Relaxed structures: P-3m1 HfS2(0001) on Fm-3m ZrO2(111)

7 cells of HfS2(0001) on 7 of ZrO2(111), with [4-510] along [2-31]; the film is strained by −1.0% and −1.0% in the plane and +0.8% along its normal. The learned potential PET-MAD placed the film on the substrate, for up to three pairs of terminations. DFT then relaxed up to 6 Å on each side of the interface, with the rest of the substrate held and the rest of the film rigid, and the same atoms of each slab alone.

The interface (28 Hf, 98 O, 56 S and 49 Zr atoms), relaxed in r2SCAN+rVV10:
231
Lattice="-1.7963 9.3339 0 -7.1852 -6.2226 0 0 0 56" pbc="T T F"
O -7.182 -4.148 6.735
O -5.386 -1.037 6.735
O -1.793 -1.037 6.735
O -7.182 2.074 6.735
O -3.59 2.074 6.735
O -5.386 5.186 6.735
O -1.793 5.186 6.735
Zr -5.391 -3.12 7.529
Zr -7.187 -0.008 7.529
Zr -3.594 -0.008 7.529
Zr -5.391 3.103 7.529
Zr -1.798 3.103 7.529
Zr -3.594 6.214 7.529
Zr -1.798 9.326 7.529
O -7.183 -2.076 8.269
O -3.591 -2.076 8.269
O -5.387 1.035 8.269
O -1.794 1.035 8.269
O -7.183 4.146 8.269
O -3.591 4.146 8.269
O -1.794 7.258 8.269
O -5.388 -3.113 9.676
O -7.184 -0.002 9.676
O -3.592 -0.002 9.676
O -5.388 3.109 9.676
O -1.796 3.109 9.676
O -3.592 6.221 9.676
O -1.796 9.332 9.676
Zr -7.19 -2.076 10.422
Zr -3.597 -2.076 10.422
Zr -5.393 1.035 10.422
Zr -1.801 1.035 10.422
Zr -7.19 4.146 10.422
Zr -3.597 4.146 10.422
Zr -1.801 7.257 10.422
O -7.184 -4.15 11.151
O -5.388 -1.039 11.151
O -1.796 -1.039 11.151
O -7.184 2.073 11.151
O -3.592 2.072 11.151
O -5.388 5.184 11.151
O -1.796 5.184 11.151
O -7.185 -2.074 12.621
O -3.593 -2.074 12.621
O -5.389 1.037 12.621
O -1.796 1.037 12.621
O -7.185 4.148 12.621
O -3.593 4.148 12.621
O -1.796 7.26 12.621
Zr -7.185 -4.148 13.354
Zr -5.389 -1.037 13.354
Zr -1.796 -1.037 13.354
Zr -7.185 2.074 13.354
Zr -3.593 2.074 13.354
Zr -5.389 5.186 13.354
Zr -1.796 5.186 13.354
O -5.389 -3.111 14.088
O -7.185 0 14.088
O -3.593 0 14.088
O 0 0 14.088
O -5.389 3.111 14.088
O -1.796 3.111 14.088
O -3.593 6.223 14.088
O -7.185 -4.148 15.554
O -5.389 -1.037 15.554
O -1.796 -1.037 15.554
O -7.185 2.074 15.554
O -3.593 2.074 15.554
O -5.389 5.186 15.554
O -1.796 5.186 15.554
Zr -5.389 -3.111 16.288
Zr -7.185 0 16.288
Zr -3.593 0 16.288
Zr 0 0 16.288
Zr -5.389 3.111 16.288
Zr -1.796 3.111 16.288
Zr -3.593 6.223 16.288
O -7.185 -2.074 17.021
O -3.593 -2.074 17.021
O -5.389 1.037 17.021
O -1.796 1.037 17.021
O -7.185 4.148 17.021
O -3.593 4.148 17.021
O -1.796 7.26 17.021
O -5.389 -3.111 18.488
O -7.185 0 18.488
O -3.593 0 18.488
O 0 0 18.488
O -5.389 3.111 18.488
O -1.796 3.111 18.488
O -3.593 6.223 18.488
Zr -7.185 -2.074 19.221
Zr -3.593 -2.074 19.221
Zr -5.389 1.037 19.221
Zr -1.796 1.037 19.221
Zr -7.185 4.148 19.221
Zr -3.593 4.148 19.221
Zr -1.796 7.26 19.221
O -7.185 -4.148 19.954
O -5.389 -1.037 19.954
O -1.796 -1.037 19.954
O -7.185 2.074 19.954
O -3.593 2.074 19.954
O -5.389 5.186 19.954
O -1.796 5.186 19.954
O -7.182 -2.074 21.428
O -3.597 -2.075 21.428
O -5.388 1.039 21.43
O -1.798 1.04 21.429
O -3.593 4.145 21.428
O -7.186 4.151 21.429
O -1.796 7.263 21.423
Zr -7.183 -4.147 22.168
Zr -5.392 -1.04 22.162
Zr -1.795 -1.036 22.152
Zr -7.187 2.077 22.157
Zr -3.592 2.076 22.158
Zr -5.393 5.189 22.162
Zr -1.797 5.185 22.152
O -5.389 -3.113 22.911
O -7.189 0.005 22.894
O -3.592 -0.004 22.896
O -0.006 0 22.897
O -5.392 3.113 22.899
O -1.792 3.118 22.899
O -3.589 6.222 22.887
O -7.189 -4.154 24.314
O -5.4 -1.031 24.306
O -1.799 -1.049 24.299
O -7.194 2.082 24.304
O -3.587 2.074 24.301
O -5.375 5.19 24.306
O -1.796 5.194 24.301
Zr -7.191 0.005 25.03
Zr -3.59 -0.002 25.024
Zr -0.009 -0.005 25.041
Zr -5.393 3.115 25.033
Zr -1.796 3.12 25.038
Zr -3.587 6.223 25.027
Zr -5.387 -3.11 25.066
O -7.196 -2.07 25.815
O -3.608 -2.072 25.813
O -1.803 1.008 25.805
O -5.396 1.055 25.794
O -3.569 4.146 25.809
O -7.168 4.161 25.814
O -1.802 7.265 25.821
S -5.668 -2.881 28.621
S -2.334 -1.535 28.646
S -7.982 2.895 28.636
S -1.308 5.561 28.637
S -5.151 0.674 28.678
S -1.83 2.021 28.653
S -4.661 4.224 28.651
Hf -6.957 -4.509 30.086
Hf -6.441 -0.954 30.097
Hf -3.105 0.38 30.116
Hf -5.931 2.601 30.112
Hf -2.592 3.938 30.1
Hf -5.415 6.155 30.089
Hf -2.081 7.491 30.091
S -7.718 -2.584 31.548
S -3.364 5.864 31.546
S -4.389 -1.264 31.553
S -1.043 0.087 31.551
S -7.22 0.968 31.552
S -3.874 2.313 31.561
S -6.708 4.535 31.55
S -5.675 -2.879 34.543
S -2.339 -1.545 34.543
S -5.161 0.677 34.543
S -1.825 2.01 34.543
S -7.984 2.899 34.543
S -4.648 4.233 34.543
S -1.312 5.566 34.543
Hf -6.957 -4.506 35.997
Hf -6.444 -0.951 35.997
Hf -3.108 0.383 35.997
Hf -5.93 2.605 35.997
Hf -2.594 3.939 35.997
Hf -5.417 6.161 35.997
Hf -2.081 7.494 35.997
S -7.728 -2.581 37.451
S -4.392 -1.248 37.451
S -1.056 0.086 37.451
S -7.215 0.975 37.451
S -3.879 2.308 37.451
S -6.702 4.531 37.451
S -3.365 5.864 37.451
S -5.675 -2.879 40.474
S -2.339 -1.545 40.474
S -5.161 0.677 40.474
S -1.825 2.01 40.474
S -7.984 2.899 40.474
S -4.648 4.233 40.474
S -1.312 5.566 40.474
Hf -6.957 -4.506 41.928
Hf -6.444 -0.951 41.928
Hf -3.108 0.383 41.928
Hf -5.93 2.605 41.928
Hf -2.594 3.939 41.928
Hf -5.417 6.161 41.928
Hf -2.081 7.494 41.928
S -7.728 -2.581 43.382
S -4.392 -1.248 43.382
S -1.056 0.086 43.382
S -7.215 0.975 43.382
S -3.879 2.308 43.382
S -6.702 4.531 43.382
S -3.365 5.864 43.382
S -5.671 -2.883 46.39
S -2.335 -1.549 46.39
S -5.157 0.673 46.39
S -1.821 2.007 46.39
S -7.98 2.895 46.39
S -4.644 4.229 46.39
S -1.308 5.562 46.39
Hf -6.948 -4.514 47.842
Hf -6.435 -0.959 47.842
Hf -3.099 0.375 47.842
Hf -5.921 2.597 47.842
Hf -2.585 3.931 47.842
Hf -5.408 6.153 47.842
Hf -2.072 7.486 47.842
S -7.723 -2.584 49.296
S -4.386 -1.25 49.296
S -1.05 0.083 49.296
S -7.209 0.972 49.296
S -3.873 2.306 49.296
S -6.696 4.528 49.296
S -3.36 5.861 49.296

The strained slab of P-3m1 HfS2(0001) alone (28 Hf and 56 S atoms), relaxed in r2SCAN+rVV10:
84
Lattice="-1.7963 9.3339 0 -7.1852 -6.2226 0 0 0 34.56" pbc="T T F"
S -5.689 -2.875 6.966
S -2.353 -1.542 6.966
S -5.176 0.681 6.966
S -1.84 2.014 6.966
S -7.999 2.903 6.966
S -4.662 4.237 6.966
S -1.327 5.57 6.966
Hf -6.971 -4.505 8.42
Hf -6.457 -0.949 8.42
Hf -3.121 0.385 8.42
Hf -5.944 2.607 8.42
Hf -2.608 3.94 8.42
Hf -5.431 6.163 8.42
Hf -2.095 7.496 8.42
S -7.742 -2.577 9.87
S -4.406 -1.244 9.87
S -1.07 0.09 9.87
S -7.229 0.979 9.87
S -3.893 2.312 9.87
S -6.716 4.534 9.87
S -3.38 5.868 9.87
S -5.689 -2.87 12.841
S -2.353 -1.537 12.841
S -5.176 0.686 12.841
S -1.84 2.019 12.841
S -7.998 2.908 12.841
S -4.662 4.241 12.841
S -1.327 5.575 12.841
Hf -6.971 -4.498 14.295
Hf -6.458 -0.942 14.295
Hf -3.122 0.391 14.295
Hf -5.945 2.614 14.295
Hf -2.609 3.947 14.295
Hf -5.431 6.17 14.295
Hf -2.095 7.503 14.295
S -7.742 -2.572 15.749
S -4.406 -1.239 15.749
S -1.07 0.094 15.749
S -7.229 0.983 15.749
S -3.893 2.317 15.749
S -6.716 4.539 15.749
S -3.38 5.872 15.749
S -5.689 -2.87 18.773
S -2.353 -1.537 18.773
S -5.176 0.686 18.773
S -1.84 2.019 18.773
S -7.998 2.908 18.773
S -4.662 4.241 18.773
S -1.327 5.575 18.773
Hf -6.971 -4.498 20.226
Hf -6.458 -0.942 20.226
Hf -3.122 0.391 20.226
Hf -5.945 2.614 20.226
Hf -2.609 3.947 20.226
Hf -5.431 6.17 20.226
Hf -2.095 7.503 20.226
S -7.742 -2.572 21.68
S -4.406 -1.239 21.68
S -1.07 0.094 21.68
S -7.229 0.983 21.68
S -3.893 2.317 21.68
S -6.716 4.539 21.68
S -3.38 5.872 21.68
S -5.685 -2.874 24.689
S -2.349 -1.541 24.689
S -5.172 0.682 24.689
S -1.836 2.015 24.689
S -7.994 2.904 24.689
S -4.658 4.237 24.689
S -1.322 5.571 24.689
Hf -6.962 -4.506 26.14
Hf -6.449 -0.95 26.14
Hf -3.113 0.383 26.14
Hf -5.936 2.606 26.14
Hf -2.6 3.939 26.14
Hf -5.423 6.161 26.14
Hf -2.087 7.495 26.14
S -7.737 -2.575 27.594
S -4.401 -1.242 27.594
S -1.065 0.092 27.594
S -7.224 0.981 27.594
S -3.888 2.314 27.594
S -6.71 4.537 27.594
S -3.374 5.87 27.594
